Relaxed crystal structures

GdVO4 (I41/amd), relaxed in r2SCAN+U:
{"group": "I4_1/amd", "origin": 2, "cell": {"a": 7.214, "c": 6.344}, "sites": [["Gd", "4a", 0, 0.75, 0.125], ["V", "4b", 0, 0.25, 0.375], ["O", "16h", 0, 0.0677, 0.2031]]}

Sc4V2O9 (P-3c1), relaxed in r2SCAN+U:
{"group": "P-3c1", "cell": {"a": 5.242, "c": 14.108}, "sites": [["Sc", "4d", "1/3", "2/3", 0.0251], ["Sc", "4d", "1/3", "2/3", 0.3132], ["V", "4c", 0, 0, 0.1484], ["O", "6f", 0.2909, 0, 0.25], ["O", "12g", 0.0343, 0.3567, 0.9158]]}

SrV2O5 (Pmmn), relaxed in r2SCAN+U:
{"group": "Pmmn", "origin": 2, "cell": {"a": 3.706, "b": 11.216, "c": 5.135}, "sites": [["Sr", "2a", 0.25, 0.25, 0.1325], ["V", "4e", 0.25, 0.5954, 0.3932], ["O", "2b", 0.25, 0.75, 0.5469], ["O", "4e", 0.25, 0.0738, 0.4841], ["O", "4e", 0.25, 0.617, 0.0757]]}

Mg2VO3 (P-3m1), relaxed in r2SCAN+U:
{"group": "P-3m1", "cell": {"a": 2.983, "c": 7.427}, "sites": [["Mg", "2d", "1/3", "2/3", 0.3367], ["V", "1a", 0, 0, 0], ["O", "1b", 0, 0, 0.5], ["O", "2d", "1/3", "2/3", 0.8229]]}

Mg2VO3 (C2/m), relaxed in r2SCAN+U:
{"group": "C2/m", "cell": {"a": 5.177, "b": 8.971, "c": 5.227, "beta": 109.26}, "sites": [["V", "4g", 0, 0.1668, 0], ["Mg", "2b", 0, 0.5, 0], ["Mg", "2c", 0, 0, 0.5], ["Mg", "4h", 0, 0.6669, 0.5], ["O", "4i", 0.2587, 0, 0.2563], ["O", "8j", 0.25, 0.3364, 0.2591]]}

NaV3(SO4)2(OH)6 (R-3m), relaxed in r2SCAN+U:
{"group": "R-3m", "cell": {"a": 7.286, "c": 16.832}, "sites": [["Na", "3a", 0, 0, 0], ["V", "9d", 0.5, 0, 0.5], ["H", "18h", 0.1386, 0.8614, 0.5615], ["S", "6c", 0, 0, 0.3111], ["O", "6c", 0, 0, 0.3982], ["O", "18h", 0.111, 0.889, 0.7179], ["O", "18h", 0.127, 0.873, 0.1331]]}
